Relaxed structures from a DFT study of SiC (P63mc); 4H polytype, in shear on (10-10) along [0001]

They can include metastable forms, forms that only their symmetry keeps from distorting, and reference structures, such as a clean host or a free molecule. Many lattices were held, and may come from another functional.

The crystal (SiC), relaxed in r2SCAN with its shear strain held at 1.4% and its other strains free:
{"group": "Cm", "cell": {"a": 5.329, "b": 3.077, "c": 10.073, "beta": 90.8}, "sites": [["C", "2a", 0.0003, 0, 0.8127], ["C", "2a", 0.0003, 0, 0.3127], ["C", "2a", 0.167, 0.5, 0.5621], ["C", "2a", 0.3338, 0, 0.0621], ["Si", "2a", 0.1663, 0.5, 0.7501], ["Si", "2a", 0.333, 0, 0.2501], ["Si", "2a", 0.4997, 0.5, 0.5001], ["Si", "2a", 0.4997, 0.5, 0.0001]]}

The crystal (SiC), relaxed in r2SCAN with its shear strain held at 3.5% and its other strains free:
{"group": "Cm", "cell": {"a": 5.33, "b": 3.077, "c": 10.074, "beta": 92.01}, "sites": [["C", "2a", 0.165, 0.5, 0.9379], ["C", "2a", 0.3331, 0, 0.4379], ["C", "2a", 0.4991, 0.5, 0.6873], ["C", "2a", 0.4995, 0.5, 0.1873], ["Si", "2a", 0.0003, 0, 0.9999], ["Si", "2a", 0.0013, 0, 0.4999], ["Si", "2a", 0.1671, 0.5, 0.7499], ["Si", "2a", 0.3345, 0, 0.2499]]}

The crystal (SiC), relaxed in r2SCAN with its shear strain held at 7% and its other strains free:
{"group": "Cm", "cell": {"a": 5.334, "b": 3.079, "c": 10.076, "beta": 94.01}, "sites": [["C", "2a", 0.1624, 0.5, 0.9379], ["C", "2a", 0.3339, 0, 0.4379], ["C", "2a", 0.4979, 0.5, 0.6872], ["C", "2a", 0.4994, 0.5, 0.1873], ["Si", "2a", 0.0034, 0, 0.4999], ["Si", "2a", 0.1668, 0.5, 0.75], ["Si", "2a", 0.3364, 0, 0.25], ["Si", "2a", 0.5, 0.5, 0.9999]]}

The crystal (SiC), relaxed in r2SCAN with its shear strain held at 10.5% and its other strains free:
{"group": "Cm", "cell": {"a": 5.34, "b": 3.083, "c": 10.081, "beta": 96.01}, "sites": [["C", "2a", 0.1583, 0.5, 0.9377], ["C", "2a", 0.3363, 0, 0.4378], ["C", "2a", 0.4961, 0.5, 0.6871], ["C", "2a", 0.4997, 0.5, 0.1873], ["Si", "2a", 0.0066, 0, 0.5001], ["Si", "2a", 0.1654, 0.5, 0.75], ["Si", "2a", 0.339, 0, 0.25], ["Si", "2a", 0.4985, 0.5, 0.9999]]}

The crystal (SiC), relaxed in r2SCAN with its shear strain held at 14% and its other strains free:
{"group": "Cm", "cell": {"a": 5.35, "b": 3.087, "c": 10.086, "beta": 98.02}, "sites": [["C", "2a", 0.0002, 0, 0.1872], ["C", "2a", 0.1532, 0.5, 0.9377], ["C", "2a", 0.3398, 0, 0.4377], ["C", "2a", 0.4942, 0.5, 0.687], ["Si", "2a", 0.0105, 0, 0.5002], ["Si", "2a", 0.1636, 0.5, 0.7503], ["Si", "2a", 0.3421, 0, 0.25], ["Si", "2a", 0.4964, 0.5, 0.9998]]}

The crystal (SiC), relaxed in r2SCAN with its shear strain held at 17.5% and its other strains free:
{"group": "Cm", "cell": {"a": 5.361, "b": 3.092, "c": 10.094, "beta": 100.02}, "sites": [["C", "2a", 0.0012, 0, 0.1873], ["C", "2a", 0.1468, 0.5, 0.9373], ["C", "2a", 0.346, 0, 0.4376], ["C", "2a", 0.4909, 0.5, 0.6867], ["Si", "2a", 0.0165, 0, 0.5007], ["Si", "2a", 0.1594, 0.5, 0.7505], ["Si", "2a", 0.3459, 0, 0.2501], ["Si", "2a", 0.4933, 0.5, 0.9998]]}

The crystal (SiC), relaxed in r2SCAN with its shear strain held at 21% and its other strains free:
{"group": "Cm", "cell": {"a": 5.379, "b": 3.098, "c": 10.106, "beta": 102.01}, "sites": [["C", "2a", 0.0135, 0, 0.314], ["C", "2a", 0.146, 0.5, 0.5625], ["C", "2a", 0.3615, 0, 0.063], ["C", "2a", 0.4963, 0.5, 0.8126], ["Si", "2a", 0.0113, 0, 0.0003], ["Si", "2a", 0.1486, 0.5, 0.7499], ["Si", "2a", 0.3465, 0, 0.2492], ["Si", "2a", 0.4763, 0.5, 0.4986]]}

The crystal (SiC), relaxed in r2SCAN with its shear strain held at 24.5% and its other strains free:
{"group": "Cm", "cell": {"a": 5.401, "b": 3.102, "c": 10.122, "beta": 103.99}, "sites": [["C", "2a", 0.0191, 0, 0.315], ["C", "2a", 0.136, 0.5, 0.5626], ["C", "2a", 0.3708, 0, 0.0632], ["C", "2a", 0.4933, 0.5, 0.8125], ["Si", "2a", 0.0166, 0, 0.0003], ["Si", "2a", 0.1423, 0.5, 0.7499], ["Si", "2a", 0.3546, 0, 0.2488], ["Si", "2a", 0.4673, 0.5, 0.4976]]}

The crystal (SiC), relaxed in r2SCAN with its shear strain held at 29.75% and its other strains free:
{"group": "Cm", "cell": {"a": 5.449, "b": 3.103, "c": 10.037, "beta": 104.38}, "sites": [["C", "2a", 0.0537, 0, 0.437], ["C", "2a", 0.1753, 0, 0.1878], ["C", "2a", 0.2127, 0.5, 0.6822], ["C", "2a", 0.3229, 0, 0.9365], ["Si", "2a", 0.0254, 0, 0.9996], ["Si", "2a", 0.1245, 0, 0.7521], ["Si", "2a", 0.3817, 0.5, 0.2503], ["Si", "2a", 0.4537, 0, 0.5046]]}

The crystal (SiC), relaxed in r2SCAN with its shear strain held at 30.63% and its other strains free:
{"group": "Cm", "cell": {"a": 5.46, "b": 3.102, "c": 10.006, "beta": 103.99}, "sites": [["C", "2a", 0.0498, 0, 0.437], ["C", "2a", 0.1739, 0, 0.1877], ["C", "2a", 0.2139, 0.5, 0.6814], ["C", "2a", 0.3262, 0, 0.9365], ["Si", "2a", 0.0274, 0, 0.9996], ["Si", "2a", 0.1293, 0, 0.7524], ["Si", "2a", 0.3797, 0.5, 0.2504], ["Si", "2a", 0.4497, 0, 0.5051]]}

The crystal (SiC), relaxed in r2SCAN with its shear strain held at 28% and its other strains free:
{"group": "Cm", "cell": {"a": 5.432, "b": 3.104, "c": 10.109, "beta": 105.17}, "sites": [["C", "2a", 0.0606, 0, 0.4372], ["C", "2a", 0.1779, 0, 0.1876], ["C", "2a", 0.2077, 0.5, 0.6833], ["C", "2a", 0.3186, 0, 0.9365], ["Si", "2a", 0.023, 0, 0.9996], ["Si", "2a", 0.1172, 0, 0.7519], ["Si", "2a", 0.3863, 0.5, 0.2503], ["Si", "2a", 0.4586, 0, 0.5037]]}

The crystal (SiC), relaxed in PBEsol with its shear strain held at 1.4% and its other strains free:
{"group": "Cm", "cell": {"a": 5.334, "b": 3.08, "c": 10.082, "beta": 90.8}, "sites": [["C", "2a", 0.0003, 0, 0.8127], ["C", "2a", 0.0003, 0, 0.3127], ["C", "2a", 0.167, 0.5, 0.5621], ["C", "2a", 0.3338, 0, 0.0621], ["Si", "2a", 0.1662, 0.5, 0.7501], ["Si", "2a", 0.333, 0, 0.2501], ["Si", "2a", 0.4996, 0.5, 0.5002], ["Si", "2a", 0.4997, 0.5, 0.0002]]}

The crystal (SiC), relaxed in PBEsol with its shear strain held at 3.5% and its other strains free:
{"group": "Cm", "cell": {"a": 5.335, "b": 3.08, "c": 10.082, "beta": 92.01}, "sites": [["C", "2a", 0.1649, 0.5, 0.9379], ["C", "2a", 0.3329, 0, 0.4379], ["C", "2a", 0.499, 0.5, 0.6873], ["C", "2a", 0.4994, 0.5, 0.1873], ["Si", "2a", 0.0004, 0, 0.9998], ["Si", "2a", 0.0015, 0, 0.4999], ["Si", "2a", 0.1672, 0.5, 0.7499], ["Si", "2a", 0.3347, 0, 0.2499]]}

The crystal (SiC), relaxed in PBEsol with its shear strain held at 7% and its other strains free:
{"group": "Cm", "cell": {"a": 5.338, "b": 3.082, "c": 10.084, "beta": 94.01}, "sites": [["C", "2a", 0.0008, 0, 0.8127], ["C", "2a", 0.0024, 0, 0.3128], ["C", "2a", 0.1663, 0.5, 0.5621], ["C", "2a", 0.338, 0, 0.0622], ["Si", "2a", 0.1633, 0.5, 0.75], ["Si", "2a", 0.3329, 0, 0.25], ["Si", "2a", 0.4963, 0.5, 0.5001], ["Si", "2a", 0.5, 0.5, 0.0001]]}

The crystal (SiC), relaxed in PBEsol with its shear strain held at 10.5% and its other strains free:
{"group": "Cm", "cell": {"a": 5.343, "b": 3.086, "c": 10.088, "beta": 96.02}, "sites": [["C", "2a", 0.0007, 0, 0.8127], ["C", "2a", 0.0043, 0, 0.3128], ["C", "2a", 0.1639, 0.5, 0.5623], ["C", "2a", 0.3422, 0, 0.0623], ["Si", "2a", 0.0013, 0, 0.0001], ["Si", "2a", 0.1607, 0.5, 0.7501], ["Si", "2a", 0.3341, 0, 0.2499], ["Si", "2a", 0.4928, 0.5, 0.4999]]}

The crystal (SiC), relaxed in PBEsol with its shear strain held at 14% and its other strains free:
{"group": "Cm", "cell": {"a": 5.35, "b": 3.09, "c": 10.094, "beta": 98.02}, "sites": [["C", "2a", 0, 0, 0.8127], ["C", "2a", 0.0069, 0, 0.313], ["C", "2a", 0.1601, 0.5, 0.5624], ["C", "2a", 0.3478, 0, 0.0624], ["Si", "2a", 0.0036, 0, 0.0002], ["Si", "2a", 0.1572, 0.5, 0.75], ["Si", "2a", 0.3362, 0, 0.2497], ["Si", "2a", 0.4882, 0.5, 0.4996]]}

The crystal (SiC), relaxed in PBEsol with its shear strain held at 17.5% and its other strains free:
{"group": "Cm", "cell": {"a": 5.358, "b": 3.096, "c": 10.101, "beta": 100.03}, "sites": [["C", "2a", 0.0108, 0, 0.3134], ["C", "2a", 0.1537, 0.5, 0.5623], ["C", "2a", 0.3551, 0, 0.0628], ["C", "2a", 0.4985, 0.5, 0.8127], ["Si", "2a", 0.0072, 0, 0.0003], ["Si", "2a", 0.1525, 0.5, 0.7498], ["Si", "2a", 0.3405, 0, 0.2495], ["Si", "2a", 0.4817, 0.5, 0.4991]]}

The crystal (SiC), relaxed in PBEsol with its shear strain held at 21% and its other strains free:
{"group": "Cm", "cell": {"a": 5.367, "b": 3.103, "c": 10.112, "beta": 102.05}, "sites": [["C", "2a", 0.0033, 0, 0.1874], ["C", "2a", 0.1361, 0.5, 0.9367], ["C", "2a", 0.3551, 0, 0.4378], ["C", "2a", 0.4841, 0.5, 0.6859], ["Si", "2a", 0.0269, 0, 0.5016], ["Si", "2a", 0.1537, 0.5, 0.7506], ["Si", "2a", 0.3528, 0, 0.2504], ["Si", "2a", 0.4881, 0.5, 0.9996]]}

The crystal (SiC), relaxed in PBEsol with its shear strain held at 24.5% and its other strains free:
{"group": "Cm", "cell": {"a": 5.381, "b": 3.105, "c": 10.13, "beta": 104.05}, "sites": [["C", "2a", 0.0064, 0, 0.1876], ["C", "2a", 0.1263, 0.5, 0.9362], ["C", "2a", 0.3669, 0, 0.4378], ["C", "2a", 0.4753, 0.5, 0.6846], ["Si", "2a", 0.0386, 0, 0.5031], ["Si", "2a", 0.1442, 0.5, 0.7506], ["Si", "2a", 0.3596, 0, 0.2506], ["Si", "2a", 0.4827, 0.5, 0.9994]]}

The crystal (SiC), relaxed in PBEsol with its shear strain held at 27.12% and its other strains free:
{"group": "Cm", "cell": {"a": 5.389, "b": 3.102, "c": 10.133, "beta": 105.24}, "sites": [["C", "2a", 0.059, 0, 0.4378], ["C", "2a", 0.175, 0, 0.1878], ["C", "2a", 0.2239, 0.5, 0.6827], ["C", "2a", 0.3168, 0, 0.9363], ["Si", "2a", 0.0202, 0, 0.9993], ["Si", "2a", 0.1212, 0, 0.7505], ["Si", "2a", 0.3817, 0.5, 0.2508], ["Si", "2a", 0.4524, 0, 0.5048]]}

The crystal (SiC), relaxed in PBEsol with its shear strain held at 27.56% and its other strains free:
{"group": "Cm", "cell": {"a": 5.387, "b": 3.096, "c": 10.114, "beta": 104.98}, "sites": [["C", "2a", 0.1829, 0.5, 0.0636], ["C", "2a", 0.265, 0, 0.318], ["C", "2a", 0.3283, 0.5, 0.8121], ["C", "2a", 0.4467, 0.5, 0.562], ["Si", "2a", 0.0544, 0.5, 0.4947], ["Si", "2a", 0.1224, 0, 0.749], ["Si", "2a", 0.3703, 0.5, 0.2499], ["Si", "2a", 0.48, 0.5, 0.0007]]}

The crystal (SiC), relaxed in PBEsol with its shear strain held at 26.25% and its other strains free:
{"group": "Cm", "cell": {"a": 5.386, "b": 3.104, "c": 10.14, "beta": 105.07}, "sites": [["C", "2a", 0.0105, 0, 0.1877], ["C", "2a", 0.1216, 0.5, 0.9363], ["C", "2a", 0.3741, 0, 0.4378], ["C", "2a", 0.4656, 0.5, 0.6834], ["Si", "2a", 0.0467, 0, 0.5041], ["Si", "2a", 0.1353, 0.5, 0.7506], ["Si", "2a", 0.3658, 0, 0.2507], ["Si", "2a", 0.4803, 0.5, 0.9993]]}

The crystal (SiC), relaxed in PBEsol with its shear strain held at 26.73% and its other strains free:
{"group": "Cm", "cell": {"a": 5.387, "b": 3.102, "c": 10.146, "beta": 105.35}, "sites": [["C", "2a", 0.0119, 0, 0.1878], ["C", "2a", 0.1206, 0.5, 0.9363], ["C", "2a", 0.377, 0, 0.4378], ["C", "2a", 0.4612, 0.5, 0.683], ["Si", "2a", 0.05, 0, 0.5045], ["Si", "2a", 0.1317, 0.5, 0.7505], ["Si", "2a", 0.3678, 0, 0.2508], ["Si", "2a", 0.4798, 0.5, 0.9993]]}

The crystal (SiC), relaxed in RPBE with its shear strain held at 1.4% and its other strains free:
{"group": "Cm", "cell": {"a": 5.383, "b": 3.108, "c": 10.173, "beta": 90.8}, "sites": [["C", "2a", 0.0003, 0, 0.8127], ["C", "2a", 0.0003, 0, 0.3127], ["C", "2a", 0.167, 0.5, 0.5621], ["C", "2a", 0.3338, 0, 0.0621], ["Si", "2a", 0.1663, 0.5, 0.7501], ["Si", "2a", 0.333, 0, 0.2501], ["Si", "2a", 0.4996, 0.5, 0.5002], ["Si", "2a", 0.4997, 0.5, 0.0002]]}

The crystal (SiC), relaxed in RPBE with its shear strain held at 3.5% and its other strains free:
{"group": "Cm", "cell": {"a": 5.384, "b": 3.108, "c": 10.173, "beta": 92.01}, "sites": [["C", "2a", 0.165, 0.5, 0.9379], ["C", "2a", 0.333, 0, 0.4379], ["C", "2a", 0.4991, 0.5, 0.6873], ["C", "2a", 0.4995, 0.5, 0.1873], ["Si", "2a", 0.0003, 0, 0.9998], ["Si", "2a", 0.0013, 0, 0.4998], ["Si", "2a", 0.1672, 0.5, 0.7499], ["Si", "2a", 0.3346, 0, 0.2499]]}

The crystal (SiC), relaxed in RPBE with its shear strain held at 7% and its other strains free:
{"group": "Cm", "cell": {"a": 5.387, "b": 3.11, "c": 10.175, "beta": 94.01}, "sites": [["C", "2a", 0.1623, 0.5, 0.9379], ["C", "2a", 0.3338, 0, 0.4379], ["C", "2a", 0.4979, 0.5, 0.6873], ["C", "2a", 0.4993, 0.5, 0.1873], ["Si", "2a", 0.0034, 0, 0.4999], ["Si", "2a", 0.1669, 0.5, 0.75], ["Si", "2a", 0.3364, 0, 0.2499], ["Si", "2a", 0.5, 0.5, 0.9999]]}

The crystal (SiC), relaxed in RPBE with its shear strain held at 10.5% and its other strains free:
{"group": "Cm", "cell": {"a": 5.393, "b": 3.114, "c": 10.178, "beta": 96.01}, "sites": [["C", "2a", 0.1582, 0.5, 0.9377], ["C", "2a", 0.3362, 0, 0.4378], ["C", "2a", 0.4962, 0.5, 0.6872], ["C", "2a", 0.4996, 0.5, 0.1873], ["Si", "2a", 0.0067, 0, 0.5], ["Si", "2a", 0.1656, 0.5, 0.7501], ["Si", "2a", 0.339, 0, 0.25], ["Si", "2a", 0.4986, 0.5, 0.9998]]}

The crystal (SiC), relaxed in RPBE with its shear strain held at 14% and its other strains free:
{"group": "Cm", "cell": {"a": 5.403, "b": 3.118, "c": 10.185, "beta": 98.02}, "sites": [["C", "2a", 0.0002, 0, 0.1873], ["C", "2a", 0.1531, 0.5, 0.9375], ["C", "2a", 0.3396, 0, 0.4377], ["C", "2a", 0.4942, 0.5, 0.687], ["Si", "2a", 0.0105, 0, 0.5003], ["Si", "2a", 0.1638, 0.5, 0.7502], ["Si", "2a", 0.3422, 0, 0.25], ["Si", "2a", 0.4965, 0.5, 0.9999]]}

The crystal (SiC), relaxed in RPBE with its shear strain held at 17.5% and its other strains free:
{"group": "Cm", "cell": {"a": 5.414, "b": 3.123, "c": 10.193, "beta": 100.02}, "sites": [["C", "2a", 0.0019, 0, 0.1873], ["C", "2a", 0.1461, 0.5, 0.9371], ["C", "2a", 0.3457, 0, 0.4378], ["C", "2a", 0.4907, 0.5, 0.6866], ["Si", "2a", 0.0165, 0, 0.5008], ["Si", "2a", 0.1595, 0.5, 0.7503], ["Si", "2a", 0.3468, 0, 0.2502], ["Si", "2a", 0.4928, 0.5, 0.9998]]}

The crystal (SiC), relaxed in RPBE with its shear strain held at 21% and its other strains free:
{"group": "Cm", "cell": {"a": 5.43, "b": 3.129, "c": 10.203, "beta": 102.01}, "sites": [["C", "2a", 0.0137, 0, 0.314], ["C", "2a", 0.1459, 0.5, 0.5625], ["C", "2a", 0.3623, 0, 0.063], ["C", "2a", 0.4964, 0.5, 0.8126], ["Si", "2a", 0.0116, 0, 0.0004], ["Si", "2a", 0.1483, 0.5, 0.7499], ["Si", "2a", 0.3462, 0, 0.2492], ["Si", "2a", 0.4756, 0.5, 0.4985]]}

The crystal (SiC), relaxed in RPBE with its shear strain held at 24.5% and its other strains free:
{"group": "Cm", "cell": {"a": 5.448, "b": 3.134, "c": 10.217, "beta": 104.01}, "sites": [["C", "2a", 0.0061, 0, 0.1874], ["C", "2a", 0.1277, 0.5, 0.9367], ["C", "2a", 0.3652, 0, 0.4374], ["C", "2a", 0.4806, 0.5, 0.6851], ["Si", "2a", 0.0345, 0, 0.5026], ["Si", "2a", 0.1459, 0.5, 0.7512], ["Si", "2a", 0.3575, 0, 0.2501], ["Si", "2a", 0.4826, 0.5, 0.9994]]}

The crystal (SiC), relaxed in RPBE with its shear strain held at 28% and its other strains free:
{"group": "Cm", "cell": {"a": 5.476, "b": 3.133, "c": 10.201, "beta": 105.09}, "sites": [["C", "2a", 0.0593, 0, 0.4373], ["C", "2a", 0.1769, 0, 0.1876], ["C", "2a", 0.2122, 0.5, 0.6831], ["C", "2a", 0.3193, 0, 0.9365], ["Si", "2a", 0.0227, 0, 0.9993], ["Si", "2a", 0.1184, 0, 0.7516], ["Si", "2a", 0.3846, 0.5, 0.2503], ["Si", "2a", 0.4567, 0, 0.5042]]}

The crystal (SiC), relaxed in RPBE with its shear strain held at 30.63% and its other strains free:
{"group": "Cm", "cell": {"a": 5.499, "b": 3.128, "c": 10.096, "beta": 103.86}, "sites": [["C", "2a", 0.1724, 0.5, 0.0635], ["C", "2a", 0.2797, 0, 0.3193], ["C", "2a", 0.3274, 0.5, 0.8122], ["C", "2a", 0.4528, 0.5, 0.5628], ["Si", "2a", 0.0562, 0.5, 0.4943], ["Si", "2a", 0.1224, 0, 0.7493], ["Si", "2a", 0.367, 0.5, 0.248], ["Si", "2a", 0.4722, 0.5, 0.0006]]}

The crystal (SiC), relaxed in RPBE with its shear strain held at 29.75% and its other strains free:
{"group": "Cm", "cell": {"a": 5.484, "b": 3.128, "c": 10.127, "beta": 104.22}, "sites": [["C", "2a", 0.0497, 0, 0.4374], ["C", "2a", 0.1728, 0, 0.1878], ["C", "2a", 0.2231, 0.5, 0.6814], ["C", "2a", 0.324, 0, 0.9366], ["Si", "2a", 0.0254, 0, 0.9993], ["Si", "2a", 0.1307, 0, 0.7515], ["Si", "2a", 0.3784, 0.5, 0.2506], ["Si", "2a", 0.4459, 0, 0.5054]]}
